Relaxed structures: Cu(001) on Ta-ended Ta2N(10−11) (ε-Fe2N structure)

The metal film is strained to fit the substrate, and the learned potential PET-MAD placed it. DFT then relaxed the substrate's upper half and the film's two nearest planes, with the rest of the film rigid.

The substrate's slab alone (27 N and 54 Ta atoms), relaxed in r2SCAN+rVV10:
81
Lattice="1.9307 -4.9132 0 17.7885 9.8264 0 0 0 26.9375" pbc="T T F"
N 2.681 1.328 5.5
N 9.898 1.328 5.5
N 15.183 6.242 5.5
Ta 4.726 1.009 5.64
Ta 11.942 1.009 5.64
Ta 17.228 5.923 5.64
Ta 2.559 -3.684 5.957
N 6.356 -0.297 6.042
Ta 7.845 1.229 5.957
N 11.641 4.616 6.042
N 18.858 4.616 6.042
Ta 13.131 6.143 5.957
Ta 4.801 -1.769 6.505
Ta 10.087 3.144 6.505
Ta 15.373 8.058 6.505
N 2.665 -1.759 6.614
N 7.951 3.155 6.614
N 15.168 3.155 6.614
Ta 7.747 -1.654 6.89
Ta 13.033 3.26 6.89
Ta 18.319 8.173 6.89
Ta 2.764 0.173 7.452
Ta 9.98 0.173 7.452
Ta 15.266 5.086 7.452
Ta 5.882 0.456 8.083
Ta 11.168 5.369 8.083
Ta 18.385 5.369 8.083
Ta 2.876 -2.638 8.646
Ta 8.162 2.275 8.646
Ta 13.448 7.189 8.646
N 6.024 2.412 8.883
N 13.241 2.412 8.883
N 18.526 7.325 8.883
Ta 5.829 -2.422 9.107
Ta 11.115 2.492 9.107
Ta 16.401 7.405 9.107
N 2.437 0.958 9.438
N 9.654 0.958 9.438
N 14.94 5.871 9.438
Ta 0.966 -0.565 9.728
Ta 8.183 -0.565 9.728
Ta 13.469 4.348 9.728
N 6.046 -0.46 9.996
N 11.331 4.453 9.996
N 18.548 4.453 9.996
Ta 3.891 -0.36 10.257
Ta 9.18 4.554 10.257
Ta 16.398 4.555 10.253
Ta 6.243 1.518 10.887
Ta 13.463 1.521 10.886
Ta 18.751 6.431 10.881
Ta 9.21 1.741 11.349
Ta 14.492 6.655 11.35
Ta 3.913 -3.175 11.352
Ta 6.246 -1.327 11.916
Ta 11.541 3.592 11.917
Ta 16.829 8.501 11.914
N 4.103 -1.215 12.204
N 9.394 3.701 12.212
N 16.612 3.7 12.208
Ta 1.96 -1.101 12.578
Ta 7.25 3.814 12.588
Ta 14.473 3.819 12.587
N 5.788 2.254 12.893
N 13.014 2.259 12.886
N 18.302 7.163 12.857
Ta 16.803 5.696 13.046
Ta 4.3 0.775 13.057
Ta 11.527 0.783 13.057
N 2.197 0.834 13.412
N 9.433 0.845 13.413
N 14.717 5.766 13.419
Ta 7.367 0.97 13.534
Ta 12.659 5.89 13.543
Ta 2.057 -3.975 13.555
Ta 4.359 -2.144 14.04
Ta 9.671 2.775 14.045
Ta 14.977 7.702 14.05
Ta 6.969 -1.589 14.533
Ta 12.269 3.31 14.54
Ta 17.605 8.144 14.556

The strained film alone (64 Cu atoms), relaxed in r2SCAN+rVV10:
64
Lattice="1.9307 -4.9132 0 17.7885 9.8264 0 0 0 26.9375" pbc="T T F"
Cu 2.327 -0.543 14.665
Cu 10.726 5.602 14.666
Cu 1.609 -2.264 16.137
Cu 0.627 0.257 16.127
Cu 10.958 1.478 16.13
Cu 10.033 3.878 16.135
Cu 3.994 -1.32 16.166
Cu 6.315 -0.389 16.209
Cu 8.641 0.538 16.193
Cu 2.987 1.188 16.154
Cu 13.326 2.417 16.152
Cu 7.704 3.006 16.181
Cu 18.046 4.228 16.178
Cu 12.403 4.823 16.164
Cu 14.724 5.755 16.209
Cu 17.052 6.676 16.198
Cu 3.275 -2.994 17.841
Cu 5.641 -2.09 17.815
Cu 7.955 -1.184 17.812
Cu 2.307 -0.531 17.825
Cu 10.309 -0.23 17.831
Cu 4.657 0.417 17.815
Cu 6.965 1.327 17.812
Cu 9.344 2.231 17.828
Cu 11.686 3.148 17.842
Cu 14.05 4.051 17.813
Cu 16.365 4.955 17.816
Cu 10.72 5.61 17.824
Cu 18.723 5.91 17.827
Cu 13.069 6.56 17.815
Cu 15.379 7.47 17.811
Cu 17.753 8.374 17.831
Cu 1.618 -2.224 19.552
Cu 3.962 -1.303 19.552
Cu 6.306 -0.382 19.552
Cu 0.652 0.232 19.552
Cu 8.65 0.539 19.552
Cu 2.996 1.153 19.552
Cu 10.995 1.46 19.552
Cu 5.341 2.075 19.552
Cu 13.339 2.382 19.552
Cu 7.685 2.996 19.552
Cu 15.683 3.303 19.552
Cu 10.029 3.917 19.552
Cu 18.027 4.224 19.552
Cu 12.373 4.838 19.552
Cu 14.718 5.759 19.552
Cu 17.062 6.681 19.552
Cu 3.272 -2.992 21.332
Cu 5.617 -2.071 21.332
Cu 7.961 -1.15 21.332
Cu 2.307 -0.535 21.332
Cu 10.305 -0.228 21.332
Cu 4.651 0.386 21.332
Cu 6.995 1.307 21.332
Cu 9.34 2.228 21.332
Cu 11.684 3.149 21.332
Cu 14.028 4.071 21.332
Cu 16.372 4.992 21.332
Cu 10.719 5.606 21.332
Cu 18.717 5.913 21.332
Cu 13.063 6.527 21.332
Cu 15.407 7.448 21.332
Cu 17.751 8.37 21.332

The substrate's slab alone (27 N and 54 Ta atoms), relaxed in r2SCAN+rVV10:
81
Lattice="1.9307 -4.9132 0 17.7885 9.8264 0 0 0 26.9375" pbc="T T F"
N 2.681 1.328 5.5
N 9.898 1.328 5.5
N 15.183 6.242 5.5
Ta 4.726 1.009 5.64
Ta 11.942 1.009 5.64
Ta 17.228 5.923 5.64
Ta 2.559 -3.684 5.957
N 6.356 -0.297 6.042
Ta 7.845 1.229 5.957
N 11.641 4.616 6.042
N 18.858 4.616 6.042
Ta 13.131 6.143 5.957
Ta 4.801 -1.769 6.505
Ta 10.087 3.144 6.505
Ta 15.373 8.058 6.505
N 2.665 -1.759 6.614
N 7.951 3.155 6.614
N 15.168 3.155 6.614
Ta 7.747 -1.654 6.89
Ta 13.033 3.26 6.89
Ta 18.319 8.173 6.89
Ta 2.764 0.173 7.452
Ta 9.98 0.173 7.452
Ta 15.266 5.086 7.452
Ta 5.882 0.456 8.083
Ta 11.168 5.369 8.083
Ta 18.385 5.369 8.083
Ta 2.876 -2.638 8.646
Ta 8.162 2.275 8.646
Ta 13.448 7.189 8.646
N 6.024 2.412 8.883
N 13.241 2.412 8.883
N 18.526 7.325 8.883
Ta 5.829 -2.422 9.107
Ta 11.115 2.492 9.107
Ta 16.401 7.405 9.107
N 2.437 0.958 9.438
N 9.654 0.958 9.438
N 14.94 5.871 9.438
Ta 0.966 -0.565 9.728
Ta 8.183 -0.565 9.728
Ta 13.469 4.348 9.728
N 6.046 -0.46 9.996
N 11.331 4.453 9.996
N 18.548 4.453 9.996
Ta 3.891 -0.362 10.253
Ta 9.177 4.551 10.253
Ta 16.394 4.551 10.253
Ta 6.244 1.52 10.884
Ta 13.461 1.52 10.884
Ta 18.747 6.433 10.884
Ta 3.922 -3.174 11.349
Ta 9.208 1.739 11.349
Ta 14.493 6.653 11.349
Ta 6.255 -1.322 11.917
Ta 11.541 3.591 11.917
Ta 16.827 8.504 11.917
N 4.109 -1.212 12.209
N 9.395 3.701 12.209
N 16.611 3.701 12.209
Ta 1.967 -1.099 12.581
Ta 7.253 3.815 12.581
Ta 14.47 3.815 12.581
N 5.798 2.255 12.878
N 13.015 2.255 12.878
N 18.3 7.168 12.878
Ta 4.306 0.78 13.054
Ta 11.523 0.78 13.054
Ta 16.809 5.694 13.054
N 2.211 0.843 13.412
N 9.428 0.843 13.412
N 14.714 5.756 13.412
Ta 2.079 -3.953 13.544
Ta 7.365 0.96 13.544
Ta 12.651 5.873 13.544
Ta 4.387 -2.134 14.043
Ta 9.673 2.779 14.043
Ta 14.959 7.692 14.043
Ta 6.999 -1.626 14.545
Ta 12.285 3.287 14.545
Ta 17.571 8.2 14.545

The strained film alone (64 Cu atoms), relaxed in r2SCAN+rVV10:
64
Lattice="1.9307 -4.9132 0 17.7885 9.8264 0 0 0 26.9375" pbc="T T F"
Cu 3.575 -3.374 16.951
Cu 5.919 -2.453 16.951
Cu 2.61 -0.917 16.951
Cu 4.954 0.004 16.951
Cu 7.298 0.925 16.951
Cu 9.642 1.846 16.951
Cu 11.986 2.767 16.951
Cu 6.333 3.382 16.951
Cu 14.331 3.689 16.951
Cu 8.677 4.303 16.951
Cu 16.675 4.61 16.951
Cu 11.021 5.224 16.951
Cu 19.019 5.531 16.951
Cu 13.365 6.145 16.951
Cu 15.71 7.066 16.951
Cu 18.054 7.988 16.951
Cu 1.92 -2.606 18.617
Cu 4.264 -1.685 18.617
Cu 6.609 -0.764 18.617
Cu 0.955 -0.15 18.617
Cu 8.953 0.158 18.617
Cu 3.299 0.772 18.617
Cu 11.297 1.079 18.617
Cu 5.643 1.693 18.617
Cu 13.641 2 18.617
Cu 7.988 2.614 18.617
Cu 15.986 2.921 18.617
Cu 10.332 3.535 18.617
Cu 12.676 4.456 18.617
Cu 15.02 5.378 18.617
Cu 17.364 6.299 18.617
Cu 16.399 8.756 18.617
Cu 3.576 -3.373 20.348
Cu 5.92 -2.452 20.348
Cu 2.611 -0.916 20.348
Cu 4.955 0.005 20.348
Cu 7.299 0.926 20.348
Cu 9.644 1.847 20.348
Cu 11.988 2.768 20.348
Cu 6.334 3.383 20.348
Cu 14.332 3.69 20.348
Cu 8.678 4.304 20.348
Cu 16.676 4.611 20.348
Cu 11.022 5.225 20.348
Cu 19.021 5.532 20.348
Cu 13.367 6.146 20.348
Cu 15.711 7.068 20.348
Cu 18.055 7.989 20.348
Cu 1.921 -2.605 22.128
Cu 4.266 -1.684 22.128
Cu 6.61 -0.763 22.128
Cu 0.956 -0.149 22.128
Cu 8.954 0.158 22.128
Cu 3.3 0.773 22.128
Cu 11.298 1.08 22.128
Cu 5.645 1.694 22.128
Cu 13.643 2.001 22.128
Cu 7.989 2.615 22.128
Cu 15.987 2.922 22.128
Cu 10.333 3.536 22.128
Cu 12.677 4.457 22.128
Cu 15.021 5.379 22.128
Cu 17.366 6.3 22.128
Cu 16.4 8.756 22.128
